Relaxed point defects in HgCd4S5 (R3m)

Each is one defect in a periodic cell, named by the atoms that it adds and removes. Nearby atoms may have rearranged, and its site needn't be the most stable one. Unless it was free, the lattice is the bulk crystal's, which may come from another functional.

One interstitial H atom (Cd28HHg7S35, charge +1), loosely relaxed in r2SCAN:
71
Lattice="-8.3297 -7.2137 0 2.0824 -10.8206 0 0 -2.4046 16.9828" pbc="T T T"
Hg -3.984 -14.66 0.116
Hg 2.042 -10.84 0.068
Hg -6.326 -10.516 0.136
Hg -2.067 -3.587 0.056
Hg -0.463 -7.472 0.187
S -2.059 -10.79 2.54
S -4.152 -7.207 2.542
S -6.239 -18.048 2.586
S -4.157 -14.418 2.6
S -6.233 -10.811 2.611
S 0.024 -7.193 2.601
S -2.095 -3.599 2.58
Cd -6.225 -15.654 3.421
Cd -4.117 -12.001 3.405
Cd -0.009 -12.016 3.425
Cd -6.219 -8.396 3.445
Cd -4.159 -4.827 3.439
Cd -0.011 -4.769 3.424
Cd -2.093 -8.41 3.455
S -6.247 -15.626 5.947
S -4.162 -12.017 5.937
S -0.002 -4.81 5.949
S 0.002 -12.019 5.95
S -6.247 -8.409 5.966
S -2.084 -8.413 5.971
S -4.163 -4.808 5.962
Cd -4.166 -16.827 6.799
Cd -6.241 -13.222 6.778
Cd -2.082 -13.221 6.783
Cd -4.169 -9.624 6.801
Cd 0.008 -9.62 6.794
Cd -2.081 -6.006 6.804
Cd -0.001 -2.408 6.789
S -4.172 -16.835 9.335
S -6.253 -13.228 9.316
S -2.081 -13.222 9.319
S -4.175 -9.621 9.336
S -0.005 -9.62 9.331
S -2.091 -6.01 9.34
S -0.008 -2.414 9.325
Cd -6.254 -18.047 10.135
Cd -4.163 -14.424 10.129
Cd -6.255 -10.831 10.146
Cd -2.089 -10.825 10.147
Cd -0.004 -7.216 10.14
Cd -4.172 -7.219 10.155
Cd -2.091 -3.609 10.158
S -6.265 -18.054 12.69
S -4.169 -14.435 12.678
S -6.258 -10.832 12.696
S -2.105 -10.837 12.7
S -4.175 -7.226 12.707
S -0.022 -7.224 12.694
S -2.098 -3.616 12.707
Cd -6.276 -15.654 13.436
Cd -2.093 -15.646 13.51
Cd -4.188 -12.039 13.516
Cd -0.024 -12.032 13.489
Cd -6.258 -8.427 13.49
Cd -2.095 -8.442 13.495
Cd -0.008 -4.82 13.485
H -4.821 -14.787 15.624
S -5.931 -15.442 16.026
S -6.296 -8.49 16.047
S -0.047 -4.788 16.043
S -2.071 -15.675 16.075
S -4.147 -12.021 16.08
S 0.005 -12.042 16.056
S -2.103 -8.378 16.06
Hg -2.099 -13.299 16.97
Hg -4.199 -9.629 16.967

One interstitial H atom (Cd28HHg7S35, charge -1), relaxed in r2SCAN:
71
Lattice="-8.3297 -7.2137 0 2.0824 -10.8206 0 0 -2.4046 16.9828" pbc="T T T"
Hg -6.257 -10.812 0.095
Hg 0.013 -7.209 0.105
Hg -2.092 -3.622 0.091
S -4.152 -14.234 2.448
S 1.908 -10.919 2.447
S -3.995 -7.311 2.448
S -2.082 -10.818 2.537
S -6.323 -10.61 2.614
S 0.234 -7.25 2.622
S -2.216 -3.784 2.612
Cd -0.089 -12.185 3.334
Cd -4.255 -11.873 3.337
Cd -1.9 -8.408 3.337
Cd 0.008 -4.811 3.333
Cd -5.925 -15.809 3.462
Cd -6.248 -8.06 3.456
Cd -4.457 -4.985 3.455
H -6.258 -6.016 4.039
S -4.161 -12.021 5.902
S -0.002 -12.016 5.9
S -2.09 -8.42 5.903
S -0.001 -4.804 5.905
S -6.295 -15.593 6.009
S -6.254 -8.472 6.003
S -4.117 -4.781 6.003
Cd -4.166 -16.834 6.67
Cd -6.25 -13.188 6.765
Cd -2.075 -13.199 6.763
Cd -4.153 -9.636 6.767
Cd -0.025 -9.623 6.762
Cd -2.054 -6.026 6.759
Cd -0.03 -2.42 6.768
S -4.162 -16.835 9.273
S -6.241 -13.205 9.318
S -2.089 -13.214 9.317
S -4.158 -9.616 9.322
S -0.002 -9.63 9.316
S -2.077 -6.018 9.315
S -0.012 -2.402 9.321
Cd -6.229 -18.026 10.145
Cd -4.167 -14.447 10.128
Cd -4.176 -7.206 10.146
Cd 0.012 -7.22 10.127
Cd -2.093 -3.612 10.139
Cd -6.25 -10.805 10.156
Cd -2.084 -10.818 10.166
S -6.239 -18.025 12.693
S -4.159 -14.44 12.676
S -6.254 -10.814 12.701
S -2.095 -10.816 12.703
S -4.16 -7.216 12.693
S 0.005 -7.214 12.669
S -2.075 -3.593 12.683
Cd -6.25 -15.619 13.544
Cd -2.066 -15.627 13.528
Cd -4.176 -12.042 13.527
Cd -0.001 -12.007 13.528
Cd -2.068 -8.409 13.542
Cd -0.006 -4.819 13.535
Cd -6.243 -8.411 13.559
S -6.273 -15.591 16.072
S -2.043 -15.625 16.056
S -4.185 -12.062 16.056
S -0.014 -11.983 16.056
S -6.249 -8.42 16.091
S -2.033 -8.413 16.07
S -0.021 -4.86 16.064
Hg -4.17 -16.798 16.906
Hg -4.124 -9.642 16.908
Hg -0.038 -2.443 16.91
Hg -2.076 -13.222 16.967
